Relaxed structures from a DFT study of randomly placed interstitial O atoms in RuSi (Pm-3m); 11.8 per 100 lattice sites

They can include metastable forms, forms that only their symmetry keeps from distorting, and reference structures, such as a clean host or a free molecule. Many lattices were held, and may come from another functional. Learned potentials proposed many of the starting structures, and made any amorphous part.

A periodic cell (106 Ru and 106 Si atoms), relaxed in PBEsol with the lattice free:
212
Lattice="-0.0011 -11.6542 5.8288 2.9152 -5.8274 -11.6588 14.5718 2.9145 2.9133" pbc="T T T"
Si 4.372 -7.285 -10.202
Ru 2.915 -8.741 -8.745
Ru 5.829 -8.741 -8.745
Ru 2.915 -5.827 -8.744
Ru 5.829 -5.827 -8.744
Ru 8.743 -5.827 -8.745
Ru 11.658 -5.826 -8.745
Si 4.372 -13.112 -7.287
Si 4.372 -10.198 -7.287
Si 7.286 -10.198 -7.287
Si 4.372 -7.285 -7.287
Si 7.286 -7.284 -7.287
Si 10.201 -7.284 -7.288
Si 13.115 -7.284 -7.288
Si 4.372 -4.371 -7.287
Si 7.286 -4.371 -7.287
Si 10.201 -4.371 -7.288
Si 13.115 -4.37 -7.288
Si 16.03 -4.37 -7.289
Ru 2.914 -14.568 -5.83
Ru 5.828 -14.568 -5.83
Ru 2.914 -11.655 -5.83
Ru 5.829 -11.654 -5.83
Ru 8.743 -11.654 -5.83
Ru 11.657 -11.654 -5.83
Ru 2.914 -8.741 -5.83
Ru 5.829 -8.741 -5.83
Ru 8.743 -8.74 -5.83
Ru 11.657 -8.74 -5.83
Ru 14.572 -8.74 -5.831
Ru 2.915 -5.827 -5.83
Ru 5.829 -5.827 -5.83
Ru 8.743 -5.827 -5.83
Ru 11.658 -5.827 -5.831
Ru 14.572 -5.827 -5.831
Ru 2.915 -2.914 -5.83
Ru 5.829 -2.913 -5.83
Ru 8.743 -2.913 -5.83
Ru 11.658 -2.913 -5.831
Ru 14.572 -2.913 -5.831
Si 4.371 -16.025 -4.373
Si 7.285 -16.025 -4.373
Si 4.371 -13.112 -4.372
Si 7.286 -13.111 -4.372
Si 10.2 -13.111 -4.373
Si 13.115 -13.111 -4.374
Si 4.372 -10.198 -4.373
Si 7.286 -10.198 -4.373
Si 10.2 -10.197 -4.373
Si 13.115 -10.198 -4.373
Si 16.029 -10.197 -4.374
Si 4.372 -7.285 -4.373
Si 7.286 -7.284 -4.373
Si 10.2 -7.284 -4.373
Si 13.115 -7.284 -4.374
Si 16.029 -7.284 -4.374
Si 1.458 -4.371 -4.373
Si 4.372 -4.371 -4.373
Si 7.286 -4.371 -4.373
Si 10.201 -4.37 -4.373
Si 13.115 -4.37 -4.374
Si 16.029 -4.37 -4.374
Si 10.201 -1.456 -4.373
Si 13.115 -1.457 -4.374
Si 16.029 -1.457 -4.374
Ru 2.914 -14.568 -2.915
Ru 5.828 -14.567 -2.915
Ru 8.742 -14.567 -2.915
Ru 11.657 -14.567 -2.916
Ru 14.571 -14.567 -2.917
Ru 2.914 -11.654 -2.915
Ru 5.828 -11.654 -2.915
Ru 8.743 -11.653 -2.915
Ru 11.657 -11.653 -2.916
Ru 14.571 -11.654 -2.916
Ru 2.914 -8.741 -2.915
Ru 5.829 -8.74 -2.915
Ru 8.743 -8.74 -2.915
Ru 11.657 -8.74 -2.916
Ru 14.572 -8.74 -2.916
Ru 2.914 -5.827 -2.915
Ru 5.829 -5.827 -2.915
Ru 8.743 -5.826 -2.916
Ru 11.657 -5.826 -2.916
Ru 14.572 -5.827 -2.916
Ru 2.914 -2.913 -2.915
Ru 5.829 -2.913 -2.915
Ru 8.743 -2.913 -2.915
Ru 11.658 -2.913 -2.916
Ru 14.572 -2.913 -2.916
Si 4.371 -13.111 -1.458
Si 7.286 -13.111 -1.458
Si 10.2 -13.111 -1.459
Si 13.114 -13.111 -1.459
Si 16.029 -13.111 -1.46
Si 1.457 -10.198 -1.458
Si 4.371 -10.198 -1.458
Si 7.286 -10.197 -1.458
Si 10.2 -10.197 -1.458
Si 13.114 -10.197 -1.459
Si 16.029 -10.197 -1.459
Si 1.457 -7.285 -1.458
Si 4.372 -7.284 -1.458
Si 7.286 -7.284 -1.458
Si 10.2 -7.284 -1.458
Si 13.115 -7.284 -1.459
Si 16.029 -7.284 -1.459
Si 1.457 -4.371 -1.458
Si 4.372 -4.371 -1.458
Si 7.286 -4.37 -1.458
Si 10.2 -4.37 -1.459
Si 13.115 -4.37 -1.459
Si 16.029 -4.37 -1.459
Si 1.457 -1.457 -1.458
Si 4.372 -1.457 -1.458
Si 7.286 -1.457 -1.458
Si 10.201 -1.457 -1.459
Si 13.115 -1.457 -1.459
Ru 2.914 -11.654 0
Ru 5.828 -11.654 0
Ru 8.742 -11.654 -0.001
Ru 11.657 -11.653 -0.001
Ru 14.571 -11.654 -0.002
Ru 2.914 -8.74 0
Ru 5.828 -8.74 0
Ru 8.742 -8.74 -0.001
Ru 11.657 -8.739 -0.001
Ru 14.571 -8.74 -0.002
Ru 2.914 -5.827 0
Ru 5.828 -5.826 -0.001
Ru 8.743 -5.826 -0.001
Ru 11.657 -5.826 -0.001
Ru 14.572 -5.826 -0.002
Ru 2.914 -2.913 -0.001
Ru 5.829 -2.913 -0.001
Ru 8.743 -2.913 -0.001
Ru 11.657 -2.913 -0.002
Ru 14.572 -2.913 -0.002
Ru 0 0 0
Ru 2.914 0 0
Ru 5.829 0.001 0
Ru 8.743 0.001 -0.001
Ru 11.657 0.001 -0.001
Ru 14.572 0.001 -0.002
Si 1.457 -13.112 1.457
Si 4.371 -13.111 1.456
Si 7.285 -13.111 1.456
Si 1.457 -10.198 1.457
Si 4.371 -10.197 1.457
Si 7.285 -10.197 1.457
Si 10.2 -10.197 1.456
Si 13.114 -10.197 1.456
Si 16.029 -10.197 1.455
Si 1.457 -7.284 1.457
Si 4.371 -7.284 1.457
Si 7.285 -7.284 1.457
Si 10.2 -7.283 1.456
Si 13.114 -7.283 1.456
Si 1.457 -4.371 1.457
Si 4.371 -4.37 1.457
Si 7.286 -4.37 1.456
Si 10.2 -4.37 1.456
Si 13.115 -4.37 1.456
Si 4.371 -1.457 1.456
Si 7.286 -1.457 1.456
Si 10.2 -1.456 1.456
Si 13.114 -1.457 1.456
Si 7.286 1.457 1.457
Si 10.2 1.457 1.456
Si 13.115 1.457 1.456
Ru 2.913 -11.654 2.914
Ru 5.828 -11.653 2.914
Ru 8.742 -11.653 2.913
Ru 11.657 -11.653 2.913
Ru 14.571 -11.654 2.913
Ru 2.914 -8.74 2.914
Ru 5.828 -8.74 2.914
Ru 8.742 -8.739 2.914
Ru 11.657 -8.74 2.913
Ru 14.571 -8.74 2.913
Ru -0.001 -5.827 2.914
Ru 2.914 -5.827 2.915
Ru 5.828 -5.826 2.914
Ru 8.742 -5.826 2.914
Ru 11.657 -5.826 2.913
Ru 14.571 -5.826 2.913
Ru 5.828 -2.913 2.914
Ru 8.742 -2.912 2.914
Ru 11.657 -2.913 2.913
Ru 14.571 -2.913 2.913
Ru 11.657 0.001 2.913
Ru 14.571 0.001 2.913
Si 1.456 -10.198 4.371
Si 4.371 -10.197 4.371
Si 7.285 -10.197 4.371
Si 10.199 -10.197 4.37
Si 13.114 -10.197 4.37
Si 4.371 -7.284 4.372
Si 7.285 -7.283 4.371
Si 10.199 -7.283 4.371
Si 13.114 -7.283 4.37
Si 7.285 -4.37 4.371
Si 10.2 -4.37 4.371
Si 13.114 -4.37 4.37
Si 13.114 -1.456 4.37
Ru 5.827 -8.74 5.829
Ru 8.742 -8.74 5.828
Ru 11.656 -8.74 5.828
Ru 14.571 -8.74 5.827
Ru 11.656 -5.826 5.828
Ru 14.571 -5.826 5.828
Si 13.114 -7.284 7.285
